Relaxed structures: R-3m RbDyO2(0001) on P-6m2 InSe(0001)

4 cells of RbDyO2(0001) on 3 of InSe(0001), with [11-20] along [1-100]; the film is strained by +0.6% and +0.6% in the plane and −0.3% along its normal. The learned potential PET-MAD placed the film on the substrate, for up to three pairs of terminations. DFT then relaxed up to 6 Å on each side of the interface, with the rest of the substrate held and the rest of the film rigid, and the same atoms of each slab alone.

The interface (12 Dy, 24 In, 24 O, 12 Rb and 24 Se atoms), relaxed in r2SCAN+rVV10:
96
Lattice="0 6.9732 0 -6.039 -3.4866 0 0 0 67.2" pbc="T T F"
Se -6.034 -3.48 7.242
Se -4.021 0.007 7.242
Se -2.008 3.493 7.242
In -6.034 -1.156 8.514
In -2.008 -1.156 8.514
In -4.021 2.331 8.514
In -2.013 -1.162 11.303
In -4.026 2.324 11.303
In 0 2.324 11.303
Se -4.026 0 12.571
Se 0 0 12.571
Se -2.013 3.487 12.571
Se -4.026 -2.324 15.692
Se -2.013 1.162 15.692
Se 0 4.649 15.692
In -4.026 0 16.96
In 0 0 16.96
In -2.013 3.487 16.96
In -4.026 0 19.748
In 0 0 19.748
In -2.013 3.487 19.748
Se -4.026 -2.324 21.016
Se -2.013 1.162 21.016
Se 0 4.649 21.016
Se -4.026 0 24.138
Se 0 0 24.138
Se -2.013 3.487 24.138
In -2.013 -1.162 25.405
In -4.026 2.324 25.405
In 0 2.324 25.405
In -2.013 -1.162 28.194
In -4.026 2.324 28.194
In 0 2.324 28.194
Se -4.026 0 29.461
Se 0 0 29.461
Se -2.013 3.487 29.461
Se -4.026 -2.324 32.583
Se -2.013 1.162 32.583
Se 0 4.649 32.583
In -4.022 -0.002 33.837
In 0 0.003 33.827
In -2.017 3.485 33.837
In -6.038 -3.457 36.616
In -3.996 -0.023 36.636
In -2.041 3.465 36.636
Se -6.037 1.161 37.856
Se -2.002 1.155 37.95
Se -4.034 4.64 37.952
Rb -5.967 -0.632 41.053
Rb -5.968 2.877 41.058
O -4.903 -2.366 42.912
O -4.904 1.12 42.907
O -1.745 -0.623 43.022
O -1.744 2.862 43.021
Dy -3.802 -0.623 43.979
Dy -3.802 2.863 43.979
Dy -0.808 1.12 44.129
Dy -0.808 4.606 44.126
O -5.798 -0.623 45.241
O -2.854 1.12 45.181
O -5.798 2.863 45.24
O -2.853 4.606 45.18
Rb -4.825 -2.367 47.285
Rb -1.806 -0.624 47.285
Rb -4.825 1.119 47.285
Rb -1.806 2.863 47.285
O -3.819 -0.624 49.377
O -0.799 1.119 49.377
O -3.819 2.863 49.377
O -0.799 4.606 49.377
Dy -5.832 -0.624 50.514
Dy -2.812 1.119 50.514
Dy -5.832 2.863 50.514
Dy -2.812 4.606 50.514
O -4.825 -2.367 51.65
O -1.806 -0.624 51.65
O -4.825 1.119 51.65
O -1.806 2.863 51.65
Rb -3.819 -0.624 53.742
Rb -0.799 1.119 53.742
Rb -3.819 2.863 53.742
Rb -0.799 4.606 53.742
O -5.866 -0.627 55.788
O -2.779 1.117 55.838
O -5.866 2.86 55.788
O -2.779 4.604 55.838
Dy -4.815 -2.37 56.903
Dy -4.815 1.117 56.903
Dy -1.824 -0.627 57.044
Dy -1.824 2.859 57.044
O -3.874 -0.627 58.027
O -3.874 2.86 58.027
O -0.729 1.117 58.135
O -0.729 4.604 58.135
Rb -5.7 -0.625 59.967
Rb -5.7 2.862 59.967

The strained slab of R-3m RbDyO2(0001) alone (12 Dy, 24 O and 12 Rb atoms), relaxed in r2SCAN+rVV10:
48
Lattice="0 6.9732 0 -6.039 -3.4866 0 0 0 32" pbc="T T F"
Rb -5.964 -0.631 6.607
Rb -5.964 2.855 6.607
O -4.901 -2.373 8.359
O -4.901 1.114 8.359
O -1.739 -0.629 8.482
O -1.739 2.857 8.482
Dy -3.793 -0.629 9.467
Dy -3.793 2.858 9.467
Dy -0.806 1.114 9.62
Dy -0.806 4.601 9.62
O -5.788 -0.629 10.708
O -2.849 1.114 10.65
O -5.788 2.857 10.708
O -2.849 4.601 10.65
Rb -4.817 -2.372 12.773
Rb -1.798 -0.629 12.773
Rb -4.817 1.114 12.773
Rb -1.798 2.858 12.773
O -3.811 -0.629 14.865
O -0.791 1.115 14.865
O -3.811 2.858 14.865
O -0.791 4.601 14.865
Dy -5.824 -0.629 16.001
Dy -2.804 1.114 16.001
Dy -5.824 2.858 16.001
Dy -2.804 4.601 16.001
O -4.817 -2.372 17.138
O -1.798 -0.629 17.138
O -4.817 1.114 17.138
O -1.798 2.858 17.138
Rb -3.811 -0.629 19.229
Rb -0.791 1.114 19.229
Rb -3.811 2.858 19.229
Rb -0.791 4.601 19.229
O -5.857 -0.632 21.275
O -2.771 1.112 21.325
O -5.857 2.855 21.275
O -2.771 4.599 21.325
Dy -4.806 -2.375 22.391
Dy -4.806 1.112 22.391
Dy -1.815 -0.632 22.531
Dy -1.815 2.855 22.531
O -3.866 -0.631 23.515
O -3.866 2.855 23.515
O -0.721 1.113 23.623
O -0.721 4.599 23.623
Rb -5.692 -0.63 25.454
Rb -5.692 2.857 25.454
